Relaxed point defects in HfTi3N4 (Pm-3m)

Each is one defect in a periodic cell, named by the atoms that it adds and removes. Nearby atoms may have rearranged, and its site needn't be the most stable one. Unless it was free, the lattice is the bulk crystal's, which may come from another functional.

One interstitial Ne atom (Hf8N32NeTi24), relaxed in r2SCAN with the lattice free:
65
Lattice="8.7251 0.013 0.013 0.013 8.7251 0.013 8.7511 8.7511 8.7511" pbc="T T T"
Hf 4.36 4.36 0.015
Ne 1.481 1.481 1.481
Ti 4.443 2.191 2.191
N 6.491 2.197 2.197
N 8.727 4.342 2.193
Ti 2.191 4.443 2.191
N 4.448 4.448 2.176
Ti 6.557 4.464 2.192
N 2.197 6.491 2.197
N 6.548 6.548 2.189
Ti 8.629 6.497 2.182
Ti 4.464 6.557 2.192
Ti 6.497 8.629 2.182
N 4.342 8.727 2.193
N 8.666 8.666 2.192
Ti 8.38 2.263 2.263
Ti 2.263 8.38 2.263
N 2.648 2.648 2.648
Hf 4.35 4.35 4.35
Hf 8.739 8.739 4.342
N 6.539 4.38 4.38
Hf 8.74 4.373 4.373
N 4.38 6.539 4.38
Ti 6.541 6.541 4.39
N 8.718 6.554 4.382
Hf 4.373 8.74 4.373
N 6.554 8.718 4.382
N 10.918 8.74 4.355
N 8.74 10.918 4.355
N 10.901 4.461 4.461
Ti 10.917 6.57 4.477
N 4.461 10.901 4.461
Ti 6.57 10.917 4.477
Ti 10.93 10.93 4.469
N 6.548 6.548 6.548
Ti 10.907 8.642 6.51
N 8.729 8.729 6.545
Ti 8.642 10.907 6.51
N 10.936 10.936 6.516
Ti 8.715 6.56 6.56
N 10.914 6.561 6.561
Ti 13.115 6.554 6.554
Ti 6.56 8.715 6.56
N 13.108 8.731 6.567
N 6.561 10.914 6.561
Ti 13.202 10.93 6.583
Ti 6.554 13.115 6.554
N 8.731 13.108 6.567
N 13.118 13.118 6.565
Ti 10.93 13.202 6.583
Ti 11.001 11.001 8.406
Hf 8.723 8.723 8.723
N 10.917 8.679 8.679
N 15.271 8.742 8.742
N 8.679 10.917 8.679
Ti 15.235 10.92 8.655
N 15.292 13.121 8.744
Ti 10.92 15.235 8.655
N 8.742 15.271 8.742
N 13.121 15.292 8.744
Ti 15.298 15.298 8.741
Hf 13.067 8.752 8.752
N 13.08 10.931 8.753
Hf 8.752 13.067 8.752
N 10.931 13.08 8.753
